Relaxed structures from a DFT study of these cases:
- trichloro(cyclopentadienyl)hafnium adsorbed on Cu2O(100) with 5.6 bridging OH per nm² (a model of copper's native oxide)
- the reaction HfCpCl3 → Hf(C5H5)Cl2* + Cl* (with one of the surface's OH pulled off it and onto the Hf, so that the unit has no bond to the surface; HfCpCl3 = trichloro(cyclopentadienyl)hafnium) on Cu2O(100) with 5.6 bridging OH per nm² (a model of copper's native oxide)
- the reaction O-H* + HfCpCl3 → O-Hf(C5H5)Cl2* + HCl (HfCpCl3 = trichloro(cyclopentadienyl)hafnium) on Cu2O(100) with 5.6 bridging OH per nm² (a model of copper's native oxide)
- the reaction O-H* + HfCpCl3 → O-HfCl3* + CpH (HfCpCl3 = trichloro(cyclopentadienyl)hafnium) on Cu2O(100) with 5.6 bridging OH per nm² (a model of copper's native oxide)

They can include metastable forms and reference structures, such as a clean host or a free molecule. Learned potentials proposed many of the starting structures, and made any amorphous part.

A slab (Cu64H16O40), relaxed in r2SCAN+rVV10 with the first 56 atoms held:
120
Lattice="11.9648 0 0 0 11.9648 0 0 0 30" pbc="T T F"
H 2.984 0.804 6.008
H 8.967 0.816 6.012
H 5.975 3.802 6.002
H 11.955 3.81 6.005
H 2.991 6.791 6.003
H 8.97 6.787 6
H -0.001 9.783 6.015
H 5.982 9.79 6.003
O 5.976 2.989 6.521
O 11.957 2.994 6.521
O 2.989 5.976 6.522
O 8.971 5.975 6.521
O 5.98 8.975 6.521
O 11.962 8.967 6.53
O 2.984 11.954 6.526
O 8.966 11.963 6.525
Cu 1.565 0.014 7.71
Cu 4.402 0.014 7.711
Cu 7.549 0.019 7.712
Cu 10.384 0.017 7.71
Cu 1.411 3.013 7.706
Cu 4.558 3.011 7.706
Cu 7.394 3.013 7.707
Cu 10.54 3.014 7.707
Cu 1.57 6.001 7.706
Cu 4.406 5.999 7.708
Cu 7.552 5.999 7.706
Cu 10.388 6.001 7.708
Cu 1.416 8.988 7.714
Cu 4.563 8.997 7.706
Cu 7.397 8.995 7.708
Cu 10.542 8.988 7.713
O 5.975 0.001 8.656
O 2.984 2.988 8.651
O 8.967 2.99 8.653
O 5.98 5.982 8.652
O 11.962 5.983 8.652
O 2.992 8.972 8.655
O 8.968 8.971 8.656
O 11.957 11.963 8.655
Cu 2.983 1.487 9.714
Cu 5.978 1.505 9.71
Cu 8.969 1.488 9.714
Cu 11.958 1.503 9.708
Cu 2.985 4.491 9.708
Cu 5.98 4.481 9.716
Cu 8.97 4.493 9.71
Cu 11.96 4.482 9.714
Cu 2.989 7.469 9.715
Cu 5.978 7.486 9.708
Cu 8.969 7.469 9.718
Cu 11.961 7.485 9.71
Cu 2.986 10.476 9.71
Cu 5.977 10.464 9.718
Cu 8.969 10.476 9.71
Cu 11.958 10.46 9.715
O 5.976 2.99 10.793
O 11.96 2.99 10.787
O 2.997 5.977 10.788
O 8.968 5.978 10.791
O 5.989 8.971 10.791
O 11.963 8.97 10.79
O 2.966 11.962 10.792
O 8.975 11.963 10.79
Cu 10.458 0 11.876
Cu 1.481 2.982 11.87
Cu 4.48 2.982 11.861
Cu 7.468 2.992 11.867
Cu 10.47 2.992 11.865
Cu 1.507 5.979 11.861
Cu 4.491 5.975 11.86
Cu 7.483 5.972 11.875
Cu 10.464 5.978 11.86
Cu 1.493 8.967 11.86
Cu 4.499 8.964 11.866
Cu 7.485 8.965 11.86
Cu 10.48 8.975 11.873
Cu 4.465 11.947 11.856
Cu 1.48 11.961 11.875
Cu 7.479 11.959 11.857
O 11.95 -0.001 12.945
O 2.983 2.979 12.933
O 8.969 3.003 12.924
O 0.005 5.981 12.915
O 5.983 5.968 12.936
O 2.995 8.963 12.92
O 8.981 8.974 12.932
O 5.971 11.94 12.913
Cu 3.009 1.407 13.882
Cu 8.966 1.431 13.867
Cu 5.962 1.546 13.863
Cu 11.962 1.575 13.885
Cu 0.016 4.417 13.872
Cu 5.974 4.387 13.873
Cu 3.025 4.552 13.881
Cu 8.97 4.569 13.879
Cu 3.01 7.389 13.863
Cu 8.987 7.404 13.879
Cu 0.028 7.545 13.872
Cu 6.006 7.548 13.87
Cu 0.015 10.389 13.885
Cu 6.024 10.376 13.875
Cu 2.988 10.537 13.863
Cu 8.953 10.544 13.882
O 9.003 0.01 15.045
O 5.99 2.96 15.053
O 11.931 3.004 15.054
O 3.016 5.977 15.061
O 8.929 5.988 15.061
O 6.002 8.961 15.067
O 11.956 8.959 15.055
O 2.984 11.947 15.061
H 8.218 0.041 15.605
H 0.758 2.997 15.605
H 5.173 2.965 15.567
H 3.843 6.007 15.557
H 9.721 5.978 15.613
H 6.828 8.932 15.566
H 0.789 8.964 15.598
H 3.805 11.913 15.568

A slab (C5Cl3Cu64H21HfO40), relaxed in r2SCAN+rVV10 with the first 56 atoms held:
134
Lattice="11.9648 0 0 0 11.9648 0 0 0 30" pbc="T T F"
H 2.984 0.804 6.008
H 8.967 0.816 6.012
H 5.975 3.802 6.002
H 11.955 3.81 6.005
H 2.991 6.791 6.003
H 8.97 6.787 6
H -0.001 9.783 6.015
H 5.982 9.79 6.003
O 5.976 2.989 6.521
O 11.957 2.994 6.521
O 2.989 5.976 6.522
O 8.971 5.975 6.521
O 5.98 8.975 6.521
O 11.962 8.967 6.53
O 2.984 11.954 6.526
O 8.966 11.963 6.525
Cu 1.565 0.014 7.71
Cu 4.402 0.014 7.711
Cu 7.549 0.019 7.712
Cu 10.384 0.017 7.71
Cu 1.411 3.013 7.706
Cu 4.558 3.011 7.706
Cu 7.394 3.013 7.707
Cu 10.54 3.014 7.707
Cu 1.57 6.001 7.706
Cu 4.406 5.999 7.708
Cu 7.552 5.999 7.706
Cu 10.388 6.001 7.708
Cu 1.416 8.988 7.714
Cu 4.563 8.997 7.706
Cu 7.397 8.995 7.708
Cu 10.542 8.988 7.713
O 5.975 0.001 8.656
O 2.984 2.988 8.651
O 8.967 2.99 8.653
O 5.98 5.982 8.652
O 11.962 5.983 8.652
O 2.992 8.972 8.655
O 8.968 8.971 8.656
O 11.957 11.963 8.655
Cu 2.983 1.487 9.714
Cu 5.978 1.505 9.71
Cu 8.969 1.488 9.714
Cu 11.958 1.503 9.708
Cu 2.985 4.491 9.708
Cu 5.98 4.481 9.716
Cu 8.97 4.493 9.71
Cu 11.96 4.482 9.714
Cu 2.989 7.469 9.715
Cu 5.978 7.486 9.708
Cu 8.969 7.469 9.718
Cu 11.961 7.485 9.71
Cu 2.986 10.476 9.71
Cu 5.977 10.464 9.718
Cu 8.969 10.476 9.71
Cu 11.958 10.46 9.715
O 0.027 2.989 10.79
O 5.992 2.991 10.79
O 3.004 5.976 10.787
O 8.952 5.978 10.793
O 0.028 8.971 10.79
O 6.005 8.971 10.789
O 2.907 11.961 10.788
O 8.945 11.962 10.79
Cu 7.5 2.99 11.848
Cu 7.421 11.963 11.829
Cu 10.423 0.006 11.882
Cu 1.517 2.985 11.874
Cu 4.505 2.978 11.872
Cu 10.5 2.987 11.866
Cu 1.513 5.969 11.859
Cu 4.489 6 11.87
Cu 7.471 6.012 11.885
Cu 10.457 5.969 11.852
Cu 1.523 8.947 11.862
Cu 4.528 8.962 11.883
Cu 7.508 8.973 11.857
Cu 10.506 8.981 11.867
Cu 4.372 11.946 11.885
Cu 1.449 11.961 11.91
O 3.015 2.94 12.946
O 8.997 2.991 12.918
O 0.004 5.971 12.901
O 3.021 8.96 12.93
O 9.01 8.986 12.927
O 5.903 11.922 12.879
O 11.906 0.005 12.963
O 5.972 6.071 12.954
Cu 2.909 1.288 13.819
Cu 6.054 1.544 13.802
Cu 6.076 4.469 13.844
Cu 6.111 10.311 13.759
Cu 2.857 10.618 13.778
Cu 8.893 1.428 13.879
Cu 0.012 1.584 13.899
Cu 0.055 4.417 13.874
Cu 3.03 4.529 13.869
Cu 8.988 4.564 13.867
Cu 3.031 7.384 13.872
Cu 9.038 7.414 13.873
Cu 0.027 7.531 13.864
Cu 6.022 7.638 13.916
Cu -0.001 10.383 13.885
Cu 8.907 10.553 13.882
O 6.253 2.993 14.921
O 8.854 0.006 15.046
O 3.004 5.958 15.046
O 8.964 5.993 15.041
O 11.959 8.946 15.046
O 0.035 3.013 15.066
O 6.18 9.039 15.15
H 7.093 8.959 15.463
Cl 2.817 11.903 15.51
H 8.029 0.016 15.561
H 0.84 3.003 15.598
H 5.59 2.987 15.628
H 3.806 5.95 15.583
H 9.747 5.968 15.605
H 0.791 8.953 15.589
H 6.036 10.833 16.056
O 6.253 11.704 16.428
Cl 4.331 2.545 17.436
H 4.108 9.885 17.601
Hf 5.626 0.624 18.023
C 4.335 10.511 18.452
H 2.607 11.912 18.516
Cl 7.608 1.563 18.849
C 3.544 11.579 18.933
H 6.323 9.75 19.111
C 5.507 10.444 19.245
C 4.224 0.206 20.027
C 5.434 11.465 20.224
H 3.89 1.065 20.589
H 6.188 11.689 20.962
